Relaxed point defects in SrIn2O4 (Pnma)

Each is one defect in a periodic cell, named by the atoms that it adds and removes. Nearby atoms may have rearranged, and its site needn't be the most stable one. Unless it was free, the lattice is the bulk crystal's, which may come from another functional.

One Sr vacancy (In24O48Sr11), loosely relaxed in r2SCAN:
83
Lattice="0 -9.8275 0 -9.8514 0 0 0 0 -11.5309" pbc="T T T"
O -8.261 -7.366 -11.376
O -8.69 -0.858 -11.364
O -8.622 -4.106 -11.301
O -6.751 -7.487 -11.068
O -5.71 -4.094 -10.661
O -5.646 -0.89 -10.721
In -0.729 -4.078 -10.305
In -4.211 -2.464 -10.269
In -0.746 -0.8 -10.303
In -4.329 -9.13 -10.171
In -0.893 -7.384 -10.234
In -4.188 -5.614 -10.212
O -3.028 -7.36 -9.671
Sr -7.436 -2.179 -9.742
Sr -7.498 -5.698 -9.623
O -2.828 -4.082 -9.599
O -2.859 -0.838 -9.64
O -0.403 -8.983 -8.974
O -0.219 -5.755 -9.027
O -0.191 -2.445 -9.019
O -5.191 -5.758 -8.337
O -5.109 -2.453 -8.268
O -5.009 -8.995 -8.209
O -7.814 -4.083 -7.628
Sr -2.497 -9.012 -7.49
O -7.815 -7.292 -7.532
Sr -2.509 -5.737 -7.489
Sr -2.502 -2.441 -7.53
O -7.799 -0.862 -7.548
In -9.09 -8.996 -7.156
In -5.73 -7.384 -7.001
In -9.177 -5.722 -6.988
In -5.717 -4.08 -6.993
In -9.16 -2.455 -7.022
In -5.714 -0.808 -6.995
O -0.799 -7.345 -6.61
O -0.801 -4.101 -6.615
O -0.784 -0.821 -6.631
O -3.732 -7.353 -6.01
O -3.719 -4.099 -6.019
O -3.716 -0.828 -5.986
O -6.084 -9.013 -5.52
O -6.087 -5.716 -5.538
O -6.078 -2.458 -5.503
O -9.059 -8.998 -4.948
O -9.069 -2.475 -4.881
O -9.069 -5.715 -4.849
In -4.108 -9.011 -4.548
In -0.667 -7.383 -4.467
In -4.11 -5.728 -4.548
In -0.698 -4.086 -4.465
In -4.11 -2.457 -4.518
In -0.681 -0.805 -4.5
Sr -7.343 -7.375 -4.094
Sr -7.345 -0.82 -4.059
Sr -7.315 -4.085 -4.033
O -2.03 -8.998 -3.819
O -2.027 -5.743 -3.812
O -2.036 -2.454 -3.812
O -4.655 -7.37 -3.269
O -4.652 -4.114 -3.229
O -4.631 -0.801 -3.215
O -9.584 -7.388 -2.454
O -9.669 -4.082 -2.488
O -9.656 -0.817 -2.523
O -6.949 -9.052 -2.076
O -6.949 -5.694 -2.038
O -6.959 -2.461 -1.964
Sr -2.397 -7.381 -1.743
Sr -2.402 -4.115 -1.748
Sr -2.387 -0.811 -1.737
In -5.667 -7.381 -1.405
In -8.993 -5.69 -1.281
In -5.635 -4.085 -1.279
In -5.628 -0.817 -1.298
In -8.954 -9.065 -1.22
In -9.052 -2.457 -1.241
O -4.108 -2.489 -0.887
O -4.211 -5.819 -0.773
O -4.216 -8.9 -0.744
O -1.095 -8.932 -0.227
O -1.098 -5.805 -0.209
O -1.204 -2.473 -0.234

One Sr vacancy (In24O48Sr11, charge +2), loosely relaxed in r2SCAN:
83
Lattice="0 -9.8275 0 -9.8514 0 0 0 0 -11.5309" pbc="T T T"
O -8.265 -7.375 -11.401
O -8.258 -0.794 -11.398
O -8.587 -4.089 -11.306
O -6.757 -7.491 -11.106
O -6.747 -0.702 -11.101
O -5.685 -4.092 -10.654
In -0.686 -4.09 -10.301
In -0.81 -7.384 -10.229
In -4.158 -5.629 -10.21
In -4.159 -2.551 -10.21
In -0.809 -0.794 -10.228
In -4.262 -9.004 -10.127
O -2.954 -7.346 -9.666
O -2.955 -0.834 -9.667
Sr -7.473 -5.778 -9.6
O -2.784 -4.091 -9.603
Sr -7.475 -2.409 -9.599
O -0.398 -9.003 -8.961
O -0.167 -5.754 -9.026
O -0.169 -2.426 -9.025
O -5.046 -9.004 -8.263
O -5.162 -5.762 -8.342
O -5.161 -2.421 -8.341
O -7.801 -4.09 -7.611
O -7.8 -7.299 -7.513
Sr -2.486 -5.736 -7.475
Sr -2.486 -2.445 -7.475
O -7.8 -0.882 -7.512
Sr -2.474 -9.005 -7.44
In -9.073 -9.004 -7.134
In -5.715 -7.377 -6.992
In -9.164 -5.723 -6.975
In -5.701 -4.092 -6.984
In -9.165 -2.456 -6.974
In -5.715 -0.805 -6.993
O -0.782 -7.352 -6.617
O -0.79 -4.09 -6.613
O -0.783 -0.828 -6.616
O -3.721 -7.354 -6.006
O -3.714 -4.091 -6.022
O -3.721 -0.827 -6.007
O -6.064 -9.005 -5.543
O -6.058 -5.716 -5.529
O -6.057 -2.467 -5.53
O -9.072 -9.005 -4.927
O -9.08 -5.709 -4.843
O -9.08 -2.471 -4.842
In -4.093 -9.005 -4.553
In -0.682 -7.376 -4.475
In -4.1 -5.723 -4.524
In -0.706 -4.091 -4.454
In -4.098 -2.457 -4.524
In -0.683 -0.804 -4.474
Sr -7.351 -7.365 -4.137
Sr -7.309 -4.09 -4.06
Sr -7.35 -0.817 -4.138
O -2.019 -9.004 -3.799
O -2.033 -5.737 -3.79
O -2.033 -2.444 -3.789
O -4.595 -7.382 -3.233
O -4.605 -4.09 -3.18
O -4.593 -0.799 -3.232
O -9.633 -7.356 -2.458
O -9.721 -4.089 -2.464
O -9.633 -0.823 -2.457
O -6.954 -9.003 -2.188
O -6.953 -5.683 -2.05
O -6.953 -2.493 -2.052
Sr -2.379 -7.381 -1.737
Sr -2.396 -4.09 -1.736
Sr -2.381 -0.801 -1.737
In -5.684 -7.367 -1.431
In -5.686 -0.807 -1.431
In -8.925 -9.003 -1.313
In -8.989 -5.684 -1.291
In -5.654 -4.088 -1.274
In -8.987 -2.493 -1.289
O -4.207 -5.832 -0.76
O -4.208 -2.346 -0.759
O -4.325 -9.002 -0.641
O -0.988 -9.005 -0.191
O -1.083 -5.802 -0.192
O -1.083 -2.378 -0.191

One Sr vacancy (In24O48Sr11, charge +1, atomic moments summing to 0.9 μB), loosely relaxed in r2SCAN:
83
Lattice="0 -9.8275 0 -9.8514 0 0 0 0 -11.5309" pbc="T T T"
O -8.677 -0.841 -11.382
O -8.12 -7.471 -11.251
O -8.625 -4.141 -11.318
O -6.792 -7.516 -11.024
O -5.72 -4.091 -10.657
O -5.637 -0.877 -10.73
In -0.731 -4.068 -10.302
In -4.208 -2.466 -10.269
In -0.736 -0.796 -10.305
In -4.285 -9.144 -10.167
In -0.949 -7.371 -10.218
In -4.184 -5.602 -10.198
Sr -7.427 -2.135 -9.724
O -3.034 -7.355 -9.643
Sr -7.497 -5.609 -9.569
O -2.825 -4.075 -9.605
O -2.841 -0.842 -9.638
O -0.377 -8.971 -8.991
O -0.212 -5.748 -9.04
O -0.166 -2.435 -9.033
O -5.195 -5.746 -8.334
O -5.113 -2.445 -8.272
O -5.034 -8.986 -8.231
O -7.815 -4.077 -7.617
Sr -2.488 -9.009 -7.482
O -7.815 -7.276 -7.53
Sr -2.516 -5.727 -7.484
Sr -2.505 -2.437 -7.526
O -7.797 -0.853 -7.539
In -9.08 -8.986 -7.161
In -5.725 -7.377 -7.004
In -9.19 -5.719 -6.98
In -5.717 -4.066 -6.98
In -9.161 -2.451 -7.025
In -5.705 -0.802 -6.995
O -0.806 -7.34 -6.624
O -0.804 -4.096 -6.628
O -0.785 -0.817 -6.645
O -3.727 -7.354 -6.016
O -3.717 -4.09 -6.012
O -3.71 -0.825 -5.989
O -6.083 -9.012 -5.529
O -6.085 -5.709 -5.538
O -6.076 -2.455 -5.496
O -9.07 -8.989 -4.943
O -9.075 -2.475 -4.888
O -9.082 -5.72 -4.837
In -4.098 -9.019 -4.564
In -4.104 -5.72 -4.56
In -0.679 -7.382 -4.485
In -0.711 -4.079 -4.482
In -4.118 -2.458 -4.509
In -0.693 -0.807 -4.519
Sr -7.347 -7.374 -4.117
Sr -7.346 -0.822 -4.078
Sr -7.32 -4.086 -4.032
O -2.022 -8.994 -3.813
O -2.022 -5.746 -3.806
O -2.048 -2.457 -3.811
O -4.646 -7.372 -3.305
O -4.673 -4.128 -3.219
O -4.639 -0.795 -3.214
O -9.67 -4.066 -2.51
O -9.673 -0.849 -2.547
O -9.561 -7.389 -2.426
O -6.951 -9.043 -2.046
O -6.968 -5.748 -1.956
O -6.966 -2.471 -1.961
Sr -2.386 -7.388 -1.754
Sr -2.418 -4.114 -1.755
Sr -2.394 -0.826 -1.745
In -5.615 -7.407 -1.463
In -8.995 -9.113 -1.29
In -9.046 -5.659 -1.315
In -5.646 -4.089 -1.268
In -5.632 -0.838 -1.305
In -9.052 -2.46 -1.241
O -4.109 -2.502 -0.885
O -4.238 -5.852 -0.754
O -4.211 -8.892 -0.741
O -1.083 -8.924 -0.228
O -1.099 -5.812 -0.218
O -1.191 -2.478 -0.241

One Sr vacancy (In24O48Sr11, charge +4), loosely relaxed in r2SCAN:
83
Lattice="0 -9.8275 0 -9.8514 0 0 0 0 -11.5309" pbc="T T T"
O -8.725 -7.379 -11.388
O -8.697 -0.875 -11.387
O -8.645 -4.126 -11.322
In -3.512 -8.958 -10.636
O -5.681 -4.123 -10.639
O -5.724 -7.971 -10.475
In -0.725 -7.336 -10.286
In -0.739 -4.108 -10.312
In -0.699 -0.827 -10.283
O -6.321 -9.211 -10.222
In -4.156 -5.674 -10.161
In -4.133 -2.554 -10.194
Sr -7.486 -5.994 -9.77
Sr -7.495 -2.439 -9.831
O -2.907 -7.321 -9.515
O -2.837 -4.098 -9.53
O -3.007 -0.822 -9.534
O -0.4 -8.994 -9.004
O -0.182 -5.716 -9.012
O -0.14 -2.449 -9.013
O -6.342 -9.322 -8.6
O -5.236 -2.406 -8.364
O -5.225 -5.802 -8.325
O -7.448 -0.308 -8.187
O -7.821 -4.013 -7.684
Sr -2.417 -9.004 -7.488
O -7.835 -7.222 -7.536
Sr -2.513 -5.745 -7.466
Sr -2.483 -2.469 -7.503
In -9.135 -8.879 -7.19
In -9.19 -5.683 -7.007
In -5.766 -4.121 -7.027
In -9.257 -2.582 -7.002
In -5.822 -7.289 -6.912
In -5.606 -0.963 -6.89
O -0.643 -0.832 -6.705
O -0.808 -7.341 -6.63
O -0.847 -4.111 -6.586
O -3.82 -7.414 -6.108
O -3.663 -0.829 -6.076
O -3.795 -4.091 -6.034
O -6.092 -9.085 -5.721
O -6.124 -5.697 -5.49
O -6.135 -2.49 -5.542
O -9.025 -9.012 -5.017
O -9.086 -5.71 -4.865
O -9.063 -2.47 -4.897
In -4.102 -9.014 -4.603
In -0.674 -7.386 -4.509
In -4.149 -5.728 -4.531
In -4.105 -2.531 -4.528
In -0.662 -0.799 -4.533
In -0.725 -4.115 -4.434
Sr -7.393 -0.818 -4.073
Sr -7.396 -7.375 -4.05
Sr -7.356 -4.101 -3.986
O -2.042 -9.024 -3.928
O -2.086 -5.754 -3.856
O -2.044 -2.457 -3.866
O -4.711 -0.848 -3.395
O -4.724 -7.407 -3.332
O -4.672 -4.115 -3.143
O -9.676 -7.438 -2.514
O -9.711 -4.106 -2.475
O -9.674 -0.787 -2.517
O -6.952 -9.052 -2.006
Sr -2.384 -7.369 -1.87
O -6.987 -5.792 -1.921
O -6.987 -2.481 -1.931
Sr -2.359 -0.861 -1.856
Sr -2.455 -4.117 -1.708
In -5.643 -0.86 -1.517
In -5.663 -7.441 -1.408
In -9.109 -5.758 -1.251
In -9.113 -2.469 -1.258
In -8.977 -9.032 -1.184
In -5.724 -4.149 -1.231
O -4.252 -9.108 -0.998
O -4.284 -5.966 -0.699
O -4.298 -2.304 -0.722
O -1.276 -5.744 -0.218
O -1.28 -2.46 -0.178
O -1.506 -9.017 -0.096

One Sr vacancy (In24O48Sr11, charge +3, atomic moments summing to 0.9 μB), relaxed in r2SCAN:
83
Lattice="0 -9.8275 0 -9.8514 0 0 0 0 -11.5309" pbc="T T T"
O -8.234 -7.477 -11.369
O -8.233 -0.715 -11.373
O -8.576 -4.094 -11.324
O -6.854 -7.661 -11.092
O -6.85 -0.534 -11.097
O -5.685 -4.091 -10.643
In -0.662 -4.09 -10.29
In -0.807 -7.386 -10.225
In -4.137 -5.629 -10.199
In -4.136 -2.552 -10.2
In -0.806 -0.793 -10.225
In -4.185 -9.004 -10.116
O -2.926 -7.341 -9.663
O -2.925 -0.84 -9.663
Sr -7.447 -5.788 -9.589
O -2.765 -4.09 -9.634
Sr -7.446 -2.396 -9.591
O -0.356 -9.003 -8.976
O -0.138 -5.758 -9.042
O -0.139 -2.421 -9.042
O -5.066 -9.002 -8.293
O -5.142 -5.766 -8.344
O -5.141 -2.413 -8.344
O -7.787 -4.089 -7.645
O -7.787 -7.291 -7.503
Sr -2.483 -5.734 -7.473
Sr -2.485 -2.443 -7.473
O -7.787 -0.885 -7.506
Sr -2.453 -9.002 -7.421
In -9.047 -9.003 -7.141
In -5.7 -7.378 -6.994
In -9.155 -5.719 -6.975
In -5.701 -4.089 -6.973
In -9.157 -2.457 -6.977
In -5.7 -0.8 -6.996
O -0.776 -7.342 -6.627
O -0.782 -4.089 -6.632
O -0.777 -0.835 -6.627
O -3.712 -7.353 -5.998
O -3.709 -4.089 -6.01
O -3.712 -0.822 -6
O -6.062 -9.004 -5.558
O -6.056 -5.705 -5.525
O -6.055 -2.473 -5.527
O -9.081 -9.004 -4.915
O -9.084 -5.701 -4.841
O -9.084 -2.476 -4.842
In -4.092 -9.003 -4.557
In -0.694 -7.371 -4.492
In -4.104 -5.718 -4.52
In -0.718 -4.089 -4.474
In -4.103 -2.458 -4.523
In -0.694 -0.806 -4.492
Sr -7.349 -7.363 -4.156
Sr -7.348 -0.817 -4.158
Sr -7.308 -4.089 -4.039
O -2.017 -9.003 -3.788
O -2.042 -5.73 -3.779
O -2.042 -2.448 -3.779
O -4.614 -7.384 -3.239
O -4.634 -4.088 -3.152
O -4.612 -0.794 -3.239
O -9.637 -7.335 -2.468
O -9.719 -4.093 -2.485
O -9.637 -0.851 -2.469
O -6.973 -9.005 -2.191
O -6.972 -5.711 -1.981
O -6.971 -2.471 -1.983
Sr -2.389 -7.377 -1.737
Sr -2.414 -4.09 -1.745
Sr -2.389 -0.804 -1.738
In -8.981 -9.008 -1.402
In -5.682 -7.386 -1.438
In -5.681 -0.795 -1.44
In -9.021 -5.676 -1.306
In -9.02 -2.511 -1.307
In -5.677 -4.091 -1.248
O -4.241 -5.876 -0.734
O -4.241 -2.303 -0.734
O -4.365 -9.003 -0.623
O -0.99 -9.005 -0.204
O -1.07 -5.812 -0.201
O -1.07 -2.37 -0.201
